Relaxed surfaces of K2Ba2Pt (P-3m1)

Miller indices refer to the conventional cell with roughly a = 4.6 Å, c = 15.2 Å. A slab's termination, or an adsorbate's site, needn't be the most stable one. Unless it was free, the lattice is the bulk crystal's, which may come from another functional.

A (0001) slab (2 Ba, 2 K and 1 Pt atoms), relaxed in RPBE with the first 3 atoms held:
5
Lattice="4.7117 0 0 -2.3558 4.0804 0 0 0 27.3418" pbc="T T F"
Ba 0 2.72 6.687
Pt 0 0 8.327
Ba 2.356 1.36 9.983
K 0 2.72 14.17
K 2.356 1.36 18.127

A (0001) slab with OH added as an adsorbate (6 Ba, 1 H, 6 K, 1 O and 3 Pt atoms), relaxed in RPBE with the first 6 atoms held:
17
Lattice="0 8.1608 0 -7.0675 4.0804 0 0 0 27.3418" pbc="T T F"
K -2.356 1.36 6.715
K -4.712 5.441 6.715
K 0 5.441 6.715
K -4.712 2.72 10.672
K 0 2.72 10.672
K -2.356 6.801 10.672
Ba -2.349 1.389 14.712
Ba -4.705 5.47 14.808
Ba -7.061 9.55 14.808
Pt -7.066 4.113 16.414
Pt -2.349 4.105 16.414
Pt -4.7 8.193 16.414
Ba -4.5 2.632 18.173
Ba -0.198 2.632 18.173
Ba -2.349 7.067 18.173
O -2.349 1.39 19.405
H -2.349 1.391 20.377

A (0001) slab with O2H added as an adsorbate (6 Ba, 1 H, 6 K, 2 O and 3 Pt atoms), relaxed in RPBE with the first 9 atoms held:
18
Lattice="0 8.1608 0 -7.0675 4.0804 0 0 0 27.3418" pbc="T T F"
Ba -4.712 2.72 6.687
Ba 0 2.72 6.687
Ba -2.356 6.801 6.687
Pt 0 0 8.327
Pt -2.356 4.08 8.327
Pt -4.712 8.161 8.327
Ba -2.356 1.36 9.983
Ba -4.712 5.441 9.983
Ba 0 5.441 9.983
K -0.027 2.769 14.172
K -2.418 6.78 14.15
K -4.698 10.858 14.176
K -4.968 5.334 18.218
K -0.06 5.681 18.269
K -2.214 9.412 18.264
O -7.057 4.13 19.047
O -0.988 7.635 20.031
H -0.57 7.879 20.876

A (0001) slab with O2H added as an adsorbate (6 Ba, 1 H, 6 K, 2 O and 3 Pt atoms), relaxed in RPBE with the first 9 atoms held:
18
Lattice="0 8.1608 0 -7.0675 4.0804 0 0 0 27.3418" pbc="T T F"
Ba -4.712 2.72 6.687
Ba 0 2.72 6.687
Ba -2.356 6.801 6.687
Pt 0 0 8.327
Pt -2.356 4.08 8.327
Pt -4.712 8.161 8.327
Ba -2.356 1.36 9.983
Ba -4.712 5.441 9.983
Ba 0 5.441 9.983
K -4.769 2.754 14.017
K -0.055 2.76 14.258
K -2.41 6.839 14.258
K -4.839 5.23 18.218
K -6.997 9.658 18.216
K -2.683 9.661 18.223
O -4.903 10.866 19.004
O -3.892 3.292 19.968
H -4.301 3.057 20.82

A (0001) slab with O2H added as an adsorbate (6 Ba, 1 H, 6 K, 2 O and 3 Pt atoms), relaxed in RPBE with the first 9 atoms held:
18
Lattice="0 8.1608 0 -7.0675 4.0804 0 0 0 27.3418" pbc="T T F"
Ba -4.712 2.72 6.687
Ba 0 2.72 6.687
Ba -2.356 6.801 6.687
Pt 0 0 8.327
Pt -2.356 4.08 8.327
Pt -4.712 8.161 8.327
Ba -2.356 1.36 9.983
Ba -4.712 5.441 9.983
Ba 0 5.441 9.983
K -4.694 2.737 14
K -7.028 6.817 14
K -2.327 6.769 14.754
O -2.32 6.97 17.76
K -2.32 1.508 17.863
K -4.682 5.653 17.992
K -7.024 9.737 17.983
O -2.317 6.26 19.117
H -2.315 7.014 19.739

A (0001) slab (6 Ba, 6 K and 3 Pt atoms), relaxed in RPBE with the first 9 atoms held:
15
Lattice="0 8.1608 0 -7.0675 4.0804 0 0 0 27.3418" pbc="T T F"
Ba -4.712 2.72 6.687
Ba 0 2.72 6.687
Ba -2.356 6.801 6.687
Pt 0 0 8.327
Pt -2.356 4.08 8.327
Pt -4.712 8.161 8.327
Ba -2.356 1.36 9.983
Ba -4.712 5.441 9.983
Ba 0 5.441 9.983
K -4.705 2.719 14.138
K -7.061 6.799 14.139
K -2.35 6.799 14.139
K -2.351 1.357 18.041
K -4.707 5.438 18.041
K -7.063 9.518 18.042
